Relaxed structures from a DFT study of CO2 adsorbed on W(110), with half a layer of O in threefold hollows (2×1)

They can include metastable forms and reference structures, such as a clean host or a free molecule. Learned potentials proposed many of the starting structures, and made any amorphous part.

A slab (CO10W64), relaxed in r2SCAN+rVV10 with the first 32 atoms held:
75
Lattice="10.9511 0 0 -3.6504 10.3248 0 0 0 25" pbc="T T F"
W 0.913 1.291 5
W 3.65 1.291 5
W 6.388 1.291 5
W 9.126 1.291 5
W 0 3.872 5
W 2.738 3.872 5
W 5.476 3.872 5
W 8.213 3.872 5
W -0.913 6.453 5
W 1.825 6.453 5
W 4.563 6.453 5
W 7.301 6.453 5
W -1.825 9.034 5
W 0.913 9.034 5
W 3.65 9.034 5
W 6.388 9.034 5
W 0 0 7.235
W 2.738 0 7.235
W 5.476 0 7.235
W 8.213 0 7.235
W -0.913 2.581 7.235
W 1.825 2.581 7.235
W 4.563 2.581 7.235
W 7.301 2.581 7.235
W -1.825 5.162 7.235
W 0.913 5.162 7.235
W 3.65 5.162 7.235
W 6.388 5.162 7.235
W -2.738 7.744 7.235
W 0 7.744 7.235
W 2.738 7.744 7.235
W 5.476 7.744 7.235
W 9.096 1.287 9.437
W 6.369 9.043 9.448
W 0.885 1.272 9.457
W 3.626 1.311 9.491
W 6.358 1.31 9.509
W 0.001 3.871 9.5
W 2.735 3.878 9.487
W 5.463 3.891 9.523
W 8.201 3.882 9.454
W -0.91 6.45 9.504
W 1.811 6.456 9.467
W 4.574 6.481 9.472
W 7.292 6.468 9.453
W -1.831 9.035 9.496
W 0.894 9.043 9.463
W 3.638 9.044 9.495
W 10.854 0.087 11.624
W 9.934 2.643 11.637
W 3.575 5.275 11.646
W 5.377 0.089 11.673
W 1.788 2.517 11.717
W 7.315 2.551 11.696
W 6.417 5.145 11.699
W 9.062 5.253 11.656
W 0.038 7.704 11.728
W 5.499 7.713 11.701
W 2.662 7.838 11.656
W 8.133 7.815 11.655
W -0.904 10.29 11.724
W 4.582 10.3 11.708
W 4.484 2.626 11.836
W 0.97 5.145 11.787
O 0.293 3.439 12.848
O -1.397 8.628 12.846
O 4.075 8.652 12.846
O 1.325 0.838 12.874
O 6.827 0.897 12.86
O 6.036 3.539 12.884
O -0.484 6.082 12.884
O 5.072 6.1 12.867
C 2.867 3.495 13.283
O 2.477 4.784 13.462
O 3.806 2.971 13.939

A slab (CO10W64), relaxed in r2SCAN+rVV10 with the first 32 atoms held:
75
Lattice="10.9511 0 0 -3.6504 10.3248 0 0 0 25" pbc="T T F"
W 0.913 1.291 5
W 3.65 1.291 5
W 6.388 1.291 5
W 9.126 1.291 5
W 0 3.872 5
W 2.738 3.872 5
W 5.476 3.872 5
W 8.213 3.872 5
W -0.913 6.453 5
W 1.825 6.453 5
W 4.563 6.453 5
W 7.301 6.453 5
W -1.825 9.034 5
W 0.913 9.034 5
W 3.65 9.034 5
W 6.388 9.034 5
W 0 0 7.235
W 2.738 0 7.235
W 5.476 0 7.235
W 8.213 0 7.235
W -0.913 2.581 7.235
W 1.825 2.581 7.235
W 4.563 2.581 7.235
W 7.301 2.581 7.235
W -1.825 5.162 7.235
W 0.913 5.162 7.235
W 3.65 5.162 7.235
W 6.388 5.162 7.235
W -2.738 7.744 7.235
W 0 7.744 7.235
W 2.738 7.744 7.235
W 5.476 7.744 7.235
W 9.096 1.287 9.437
W 6.369 9.043 9.448
W 0.885 1.272 9.457
W 3.626 1.311 9.491
W 6.358 1.31 9.509
W 0.001 3.871 9.5
W 2.734 3.878 9.487
W 5.463 3.891 9.523
W 8.201 3.882 9.454
W -0.911 6.45 9.504
W 1.81 6.456 9.467
W 4.574 6.481 9.472
W 7.292 6.468 9.453
W -1.831 9.035 9.496
W 0.894 9.043 9.463
W 3.638 9.044 9.495
W 10.854 0.087 11.624
W 9.934 2.643 11.637
W 3.574 5.275 11.645
W 5.377 0.089 11.673
W 1.788 2.517 11.718
W 7.315 2.551 11.696
W 6.417 5.145 11.7
W 9.062 5.253 11.656
W 0.038 7.704 11.728
W 5.499 7.713 11.701
W 2.662 7.838 11.656
W 8.133 7.816 11.655
W -0.905 10.29 11.724
W 4.582 10.3 11.708
W 4.485 2.625 11.836
W 0.97 5.145 11.787
O 0.293 3.439 12.848
O -1.397 8.628 12.846
O 4.075 8.652 12.846
O 1.325 0.838 12.874
O 6.827 0.897 12.86
O 6.036 3.539 12.884
O -0.484 6.082 12.884
O 5.072 6.1 12.867
C 2.866 3.495 13.283
O 2.475 4.784 13.461
O 3.807 2.972 13.939

A slab (CO10W64), relaxed in r2SCAN+rVV10 with the first 32 atoms held:
75
Lattice="10.9511 0 0 -3.6504 10.3248 0 0 0 25" pbc="T T F"
W 0.913 1.291 5
W 3.65 1.291 5
W 6.388 1.291 5
W 9.126 1.291 5
W 0 3.872 5
W 2.738 3.872 5
W 5.476 3.872 5
W 8.213 3.872 5
W -0.913 6.453 5
W 1.825 6.453 5
W 4.563 6.453 5
W 7.301 6.453 5
W -1.825 9.034 5
W 0.913 9.034 5
W 3.65 9.034 5
W 6.388 9.034 5
W 0 0 7.235
W 2.738 0 7.235
W 5.476 0 7.235
W 8.213 0 7.235
W -0.913 2.581 7.235
W 1.825 2.581 7.235
W 4.563 2.581 7.235
W 7.301 2.581 7.235
W -1.825 5.162 7.235
W 0.913 5.162 7.235
W 3.65 5.162 7.235
W 6.388 5.162 7.235
W -2.738 7.744 7.235
W 0 7.744 7.235
W 2.738 7.744 7.235
W 5.476 7.744 7.235
W 0.897 9.057 9.449
W 0.901 1.302 9.501
W 3.634 1.314 9.451
W 6.382 1.3 9.5
W 9.109 1.297 9.46
W -0.024 3.888 9.509
W 2.716 3.879 9.453
W 5.468 3.878 9.489
W 8.204 3.884 9.473
W -0.929 6.477 9.512
W 1.807 6.463 9.45
W 4.556 6.461 9.489
W 7.299 6.462 9.478
W 3.646 9.043 9.494
W 6.381 9.039 9.467
W -1.83 9.055 9.499
W 3.526 5.234 11.649
W 2.633 7.83 11.646
W 5.381 0.082 11.655
W 10.862 0.077 11.662
W 7.316 2.54 11.712
W 1.835 2.556 11.716
W 4.455 2.656 11.652
W 9.943 2.659 11.675
W 0.923 5.133 11.702
W 6.328 5.101 11.668
W 0.022 7.727 11.693
W 5.459 7.716 11.702
W 8.087 7.801 11.745
W -0.899 10.301 11.701
W 4.588 10.295 11.719
W 8.989 5.22 11.776
O 1.319 0.905 12.848
O 5.899 3.461 12.846
O 4.969 6.056 12.837
O 4.057 8.644 12.848
O 6.804 0.892 12.85
O 0.414 3.476 12.863
O -0.341 6.118 12.869
O -1.297 8.709 12.864
C 8.05 6.275 13.503
O 7.544 7.356 13.881
O 8.414 5.225 14.046

A slab (CO10W64), relaxed in r2SCAN+rVV10 with the first 32 atoms held:
75
Lattice="10.9511 0 0 -3.6504 10.3248 0 0 0 25" pbc="T T F"
W 0.913 1.291 5
W 3.65 1.291 5
W 6.388 1.291 5
W 9.126 1.291 5
W 0 3.872 5
W 2.738 3.872 5
W 5.476 3.872 5
W 8.213 3.872 5
W -0.913 6.453 5
W 1.825 6.453 5
W 4.563 6.453 5
W 7.301 6.453 5
W -1.825 9.034 5
W 0.913 9.034 5
W 3.65 9.034 5
W 6.388 9.034 5
W 0 0 7.235
W 2.738 0 7.235
W 5.476 0 7.235
W 8.213 0 7.235
W -0.913 2.581 7.235
W 1.825 2.581 7.235
W 4.563 2.581 7.235
W 7.301 2.581 7.235
W -1.825 5.162 7.235
W 0.913 5.162 7.235
W 3.65 5.162 7.235
W 6.388 5.162 7.235
W -2.738 7.744 7.235
W 0 7.744 7.235
W 2.738 7.744 7.235
W 5.476 7.744 7.235
W 0.902 1.3 9.501
W 3.632 1.302 9.46
W 6.379 1.3 9.499
W 9.108 1.302 9.461
W -0.009 3.882 9.499
W 2.72 3.884 9.46
W 5.466 3.881 9.499
W 8.195 3.883 9.461
W -0.922 6.463 9.5
W 1.807 6.465 9.461
W 4.554 6.463 9.499
W 7.282 6.464 9.46
W -1.834 9.044 9.499
W 0.895 9.045 9.461
W 3.641 9.044 9.499
W 6.37 9.046 9.461
W 5.376 0.083 11.664
W 10.849 0.081 11.665
W 1.842 2.559 11.715
W 7.317 2.557 11.717
W 4.465 2.665 11.663
W 9.941 2.665 11.663
W 0.927 5.139 11.717
W 6.404 5.137 11.717
W 3.551 5.245 11.663
W 9.028 5.245 11.664
W 0.015 7.72 11.718
W 5.491 7.718 11.715
W 2.638 7.827 11.664
W 8.113 7.824 11.658
W -0.896 10.301 11.713
W 4.577 10.299 11.717
O 1.34 0.914 12.856
O 6.809 0.908 12.855
O 0.423 3.489 12.857
O 5.897 3.49 12.855
O -0.492 6.071 12.858
O 4.984 6.071 12.854
O -1.407 8.651 12.86
O 4.073 8.652 12.854
O 7.348 9.447 14.912
C -2.545 9.782 15.261
O -1.498 10.114 15.628

A slab (CO10W64), relaxed in rev-vdW-DF2 with the first 32 atoms held:
75
Lattice="10.9873 0 0 -3.6624 10.3589 0 0 0 25.0825" pbc="T T F"
W 0.916 1.295 5.017
W 3.662 1.295 5.017
W 6.409 1.295 5.017
W 9.156 1.295 5.017
W 0 3.885 5.017
W 2.747 3.885 5.017
W 5.494 3.885 5.017
W 8.24 3.885 5.017
W -0.916 6.474 5.017
W 1.831 6.474 5.017
W 4.578 6.474 5.017
W 7.325 6.474 5.017
W -1.831 9.064 5.017
W 0.916 9.064 5.017
W 3.662 9.064 5.017
W 6.409 9.064 5.017
W 0 0 7.259
W 2.747 0 7.259
W 5.494 0 7.259
W 8.24 0 7.259
W -0.916 2.59 7.259
W 1.831 2.59 7.259
W 4.578 2.59 7.259
W 7.325 2.59 7.259
W -1.831 5.179 7.259
W 0.916 5.179 7.259
W 3.662 5.179 7.259
W 6.409 5.179 7.259
W -2.747 7.77 7.259
W 0 7.77 7.259
W 2.747 7.77 7.259
W 5.494 7.77 7.259
W 0.908 1.306 9.526
W 3.64 1.312 9.484
W 6.394 1.304 9.527
W 9.137 1.312 9.483
W -0.003 3.89 9.518
W 2.734 3.897 9.483
W 5.476 3.888 9.512
W 8.219 3.887 9.49
W 1.813 6.485 9.48
W 4.568 6.478 9.517
W 7.317 6.478 9.52
W -1.838 9.076 9.534
W 0.895 9.081 9.488
W 3.646 9.078 9.516
W 6.406 9.072 9.503
W -0.944 6.495 9.552
W 8.236 0.008 11.733
W 5.383 0.101 11.699
W 10.887 0.112 11.684
W 1.857 2.568 11.74
W 7.339 2.582 11.746
W 4.493 2.701 11.682
W 9.988 2.699 11.712
W 0.936 5.157 11.728
W 9.105 5.2 11.718
W 3.582 5.285 11.69
W 0 7.74 11.745
W 5.392 7.771 11.693
W 2.615 7.86 11.696
W -0.917 10.316 11.736
W 6.416 5.19 11.772
W 8.058 7.857 11.922
O 1.367 0.926 12.891
O 6.819 0.925 12.889
O 0.451 3.49 12.904
O 5.942 3.491 12.908
O -0.419 6.079 12.906
O 4.995 6.124 12.911
O 4.037 8.723 12.888
O 7.866 6.053 13.011
O -1.248 8.7 12.974
C 7.073 8.668 13.479
O 6.691 9.006 14.535

A slab (CO10W64), relaxed in vdW-DF2 with the first 32 atoms held:
75
Lattice="11.2424 0 0 -3.7475 10.5994 0 0 0 25.665" pbc="T T F"
W 0.937 1.325 5.133
W 3.747 1.325 5.133
W 6.558 1.325 5.133
W 9.369 1.325 5.133
W 0 3.975 5.133
W 2.811 3.975 5.133
W 5.622 3.975 5.133
W 8.431 3.975 5.133
W -0.937 6.625 5.133
W 1.873 6.625 5.133
W 4.684 6.625 5.133
W 7.495 6.625 5.133
W -1.874 9.274 5.133
W 0.937 9.274 5.133
W 3.747 9.274 5.133
W 6.558 9.274 5.133
W 0 0 7.428
W 2.811 0 7.428
W 5.622 0 7.428
W 8.431 0 7.428
W -0.937 2.65 7.428
W 1.873 2.65 7.428
W 4.684 2.65 7.428
W 7.495 2.65 7.428
W -1.874 5.299 7.428
W 0.937 5.299 7.428
W 3.747 5.299 7.428
W 6.558 5.299 7.428
W -2.811 7.95 7.428
W 0 7.95 7.428
W 2.811 7.95 7.428
W 5.622 7.95 7.428
W 3.725 1.343 9.704
W 9.351 1.342 9.705
W -0.004 3.982 9.743
W 2.797 3.987 9.703
W 5.603 3.977 9.735
W 8.41 3.974 9.711
W 1.854 6.635 9.703
W 4.674 6.627 9.741
W 7.489 6.625 9.744
W 0.916 9.293 9.709
W 3.732 9.289 9.737
W 6.559 9.28 9.726
W 0.931 1.337 9.752
W 6.546 1.333 9.752
W -0.97 6.649 9.782
W -1.877 9.288 9.763
W 8.452 0.002 12.008
W 5.504 0.105 11.972
W 11.14 0.114 11.953
W 1.919 2.626 12.018
W 7.526 2.632 12.023
W 4.588 2.766 11.952
W 10.213 2.771 11.986
W 0.975 5.273 12.003
W 6.576 5.297 12.046
W 9.309 5.306 11.99
W 3.659 5.404 11.963
W 0.017 7.917 12.023
W 5.525 7.941 11.958
W 2.663 8.044 11.965
W -0.917 10.553 12.012
W 8.212 8.052 12.238
O 1.398 0.939 13.168
O 6.984 0.932 13.168
O 0.466 3.56 13.186
O 6.084 3.556 13.185
O -0.422 6.215 13.181
O 5.107 6.254 13.19
O 4.148 8.912 13.165
O 8.058 6.17 13.313
O -1.247 8.911 13.264
C 7.326 8.773 13.945
O 6.948 9.095 14.997
